Relaxed point defects in Cu2GeO3 (Cc)

Each is one defect in a periodic cell, named by the atoms that it adds and removes. Nearby atoms may have rearranged, and its site needn't be the most stable one. Unless it was free, the lattice is the bulk crystal's, which may come from another functional.

In in place of one Ge atom (Cu24Ge11InO36, charge -1), loosely relaxed in r2SCAN:
72
Lattice="-6.5799 -5.3243 -5.1152 -6.5799 5.3243 -5.1152 3.2938 0 -10.2103" pbc="T T T"
In -8.191 1.127 -18.015
O -8.003 0.51 -16.016
O -5.103 -0.859 -15.88
O -5.23 2.932 -15.531
Ge -3.421 -0.901 -15.377
Ge -8.895 -0.865 -15.348
Cu -6.538 1.447 -15.215
Cu -3.854 -3.88 -15.112
Cu -5.823 -2.103 -14.661
Cu -3.011 3.188 -14.669
O -8.866 -0.539 -13.553
O -3.28 -0.424 -13.632
O -3.563 -4.666 -13.33
O -5.936 0.841 -13.333
O -6.154 -2.973 -13.033
O -3.331 2.388 -13.009
Cu -1.739 -1.321 -12.764
Ge -9.761 0.857 -12.829
Ge -4.252 0.903 -12.841
Cu -4.375 4.189 -12.72
Cu -7.43 -1.466 -12.589
Cu -4.039 -3.321 -12.129
Cu -6.65 2.066 -12.101
Cu -1.122 2.156 -12.095
O -9.616 0.432 -11.081
O -4.119 0.434 -11.091
O 1.365 0.396 -11.092
O -6.773 -0.877 -10.768
O -1.302 -0.825 -10.806
O -4.006 4.42 -10.738
O -4.154 -2.383 -10.505
O -6.911 2.941 -10.469
O -1.4 2.954 -10.417
Ge -10.51 -0.943 -10.275
Ge -5.076 -0.895 -10.309
Ge 0.385 -0.917 -10.301
Cu -5.459 -3.951 -10.064
Cu -8.2 1.384 -10.093
Cu -2.655 1.384 -10.14
Cu -1.987 -2.134 -9.618
Cu -7.447 -2.118 -9.514
Cu -4.7 3.188 -9.517
O -10.39 -0.486 -8.569
O -4.943 -0.462 -8.551
O 0.476 -0.503 -8.544
O -2.147 0.772 -8.269
O -4.872 -4.482 -8.22
O -7.579 0.844 -8.24
O -2.241 -2.993 -7.95
O -7.708 -2.941 -7.85
O -4.98 2.346 -7.879
Ge -0.458 0.835 -7.768
Ge -5.899 0.855 -7.737
Cu -3.476 -1.419 -7.611
Cu -9.02 -1.327 -7.523
Cu -6.266 3.957 -7.546
Cu -5.542 -3.237 -6.98
Cu -2.809 2.042 -7.043
Cu -8.267 2.123 -7.019
O -5.743 0.393 -5.989
O -0.251 0.423 -6.011
O -2.893 -0.721 -5.798
O -5.61 4.402 -5.708
O -2.991 2.899 -5.389
O -5.81 -2.405 -5.33
Ge -1.229 -0.876 -5.205
Cu -4.286 1.332 -5.012
Cu -3.491 -1.943 -4.498
O -1.072 -0.396 -3.457
O -3.737 0.887 -3.117
O -3.579 -2.651 -2.802
Ge -2.048 0.889 -2.615

In in place of one Ge atom (Cu24Ge11InO36, atomic moments summing to 1 μB), loosely relaxed in r2SCAN:
72
Lattice="-6.5799 -5.3243 -5.1152 -6.5799 5.3243 -5.1152 3.2938 0 -10.2103" pbc="T T T"
In -8.148 1.162 -17.986
O -8.017 0.53 -15.992
O -5.108 -0.849 -15.875
O -5.227 2.917 -15.519
Ge -3.425 -0.892 -15.367
Ge -8.896 -0.863 -15.34
Cu -3.878 -3.887 -15.238
Cu -6.525 1.434 -15.19
Cu -5.832 -2.093 -14.663
Cu -3.04 3.131 -14.73
O -3.286 -0.394 -13.63
O -8.895 -0.57 -13.542
O -3.532 -4.538 -13.401
O -5.979 0.771 -13.316
O -6.144 -2.958 -13.033
O -3.42 2.403 -13.038
Cu -1.714 -1.235 -12.752
Ge -9.78 0.833 -12.816
Ge -4.296 0.892 -12.825
Cu -4.035 4.316 -12.79
Cu -7.414 -1.443 -12.58
Cu -4.022 -3.264 -12.128
Cu -6.71 1.984 -12.082
Cu -1.137 2.145 -12.096
O -9.635 0.424 -11.063
O -4.119 0.434 -11.077
O 1.353 0.363 -11.107
O -6.767 -0.89 -10.754
O -1.307 -0.848 -10.769
O -3.999 4.426 -10.783
O -4.151 -2.388 -10.478
O -6.929 2.925 -10.479
O -1.416 2.951 -10.425
Ge -10.525 -0.949 -10.259
Ge -5.072 -0.897 -10.288
Ge 0.382 -0.936 -10.276
Cu -5.449 -3.945 -10.07
Cu -2.651 1.378 -10.134
Cu -8.254 1.4 -10.044
Cu -1.996 -2.143 -9.579
Cu -4.727 3.168 -9.594
Cu -7.443 -2.124 -9.501
O -10.423 -0.497 -8.547
O -4.938 -0.467 -8.532
O 0.539 -0.494 -8.534
O -2.11 0.795 -8.267
O -4.888 -4.491 -8.212
O -7.584 0.838 -8.223
O -2.263 -3.014 -7.923
O -4.982 2.348 -7.926
O -7.749 -2.954 -7.85
Ge -0.419 0.829 -7.775
Ge -5.897 0.857 -7.737
Cu -3.496 -1.446 -7.581
Cu -6.212 3.97 -7.598
Cu -9.027 -1.337 -7.522
Cu -5.542 -3.233 -6.973
Cu -8.267 2.124 -7.011
Cu -2.78 2.058 -7.043
O -5.736 0.39 -5.986
O -0.236 0.421 -6.015
O -2.895 -0.705 -5.791
O -5.618 4.376 -5.721
O -3.016 2.886 -5.379
O -5.834 -2.418 -5.304
Ge -1.222 -0.876 -5.223
Cu -4.26 1.319 -5.032
Cu -3.5 -1.927 -4.495
O -1.071 -0.407 -3.47
O -3.767 0.861 -3.109
O -3.572 -2.608 -2.788
Ge -2.067 0.859 -2.634
